Relaxed surfaces of MnNiAs (Pnma)

Miller indices refer to the conventional cell with roughly a = 6.2 Å, b = 3.8 Å, c = 7.0 Å. A slab's termination, or an adsorbate's site, needn't be the most stable one. Unless it was free, the lattice is the bulk crystal's, which may come from another functional.

A (010) slab with O added as an adsorbate (12 As, 12 Mn, 12 Ni and 1 O atoms, net moment 44.9 μB), relaxed in RPBE with the first 18 atoms held:
37
Lattice="6.2651 0 0 0 7.0969 0 0 0 23.8552" pbc="T T F"
As 4.543 0.841 5.687
As 1.41 2.707 5.687
Ni 2.18 0.466 6.132
Ni 5.312 3.082 6.132
Mn 2.874 4.772 6.127
Mn 6.006 5.874 6.127
Mn 0.096 1.282 7.659
Mn 3.229 2.267 7.659
Ni 0.888 3.937 7.806
Ni 4.021 6.709 7.806
As 4.731 4.431 7.901
As 1.598 6.215 7.901
As 4.658 0.904 9.69
As 1.526 2.644 9.69
Mn 2.942 4.801 9.747
Mn 6.075 5.844 9.747
Ni 2.27 0.412 9.772
Ni 5.402 3.136 9.772
Ni 0.858 3.993 11.549
Mn 0.161 1.247 11.613
Mn 3.364 2.295 11.588
Ni 4.023 6.726 11.638
As 4.751 4.477 11.661
As 1.61 6.213 11.67
As 1.541 2.659 13.353
Ni 2.286 0.392 13.539
As 4.736 0.884 13.587
Ni 5.391 3.155 13.557
Mn 3.017 4.799 13.597
Mn 6.2 5.792 13.767
Ni 4.029 6.538 15.215
Mn 3.267 2.329 15.34
Ni 0.956 3.906 15.322
Mn 0.449 1.261 15.373
As 4.832 4.365 15.611
As 1.722 6.14 15.618
O 1.654 2.372 16.377

A (010) slab (12 As, 12 Mn and 12 Ni atoms, net moment 45.9 μB), relaxed in RPBE with the first 18 atoms held:
36
Lattice="6.2651 0 0 0 7.0969 0 0 0 23.8552" pbc="T T F"
As 4.543 0.841 5.687
As 1.41 2.707 5.687
Ni 2.18 0.466 6.132
Ni 5.312 3.082 6.132
Mn 2.874 4.772 6.127
Mn 6.006 5.874 6.127
Mn 0.096 1.282 7.659
Mn 3.229 2.267 7.659
Ni 0.888 3.937 7.806
Ni 4.021 6.709 7.806
As 4.731 4.431 7.901
As 1.598 6.215 7.901
As 4.658 0.904 9.69
As 1.526 2.644 9.69
Mn 2.942 4.801 9.747
Mn 6.075 5.844 9.747
Ni 2.27 0.412 9.772
Ni 5.402 3.136 9.772
Mn 0.191 1.251 11.611
Mn 3.326 2.296 11.606
Ni 0.866 3.958 11.586
Ni 3.997 6.685 11.583
As 4.743 4.453 11.665
As 1.61 6.19 11.664
Ni 2.247 0.384 13.549
As 4.666 0.884 13.455
As 1.541 2.663 13.456
Ni 5.384 3.159 13.547
Mn 3.041 4.826 13.693
Mn 6.173 5.817 13.692
Mn 0.265 1.222 15.229
Mn 3.398 2.325 15.231
Ni 0.957 4.019 15.22
Ni 4.089 6.628 15.223
As 4.86 4.389 15.666
As 1.726 6.258 15.668
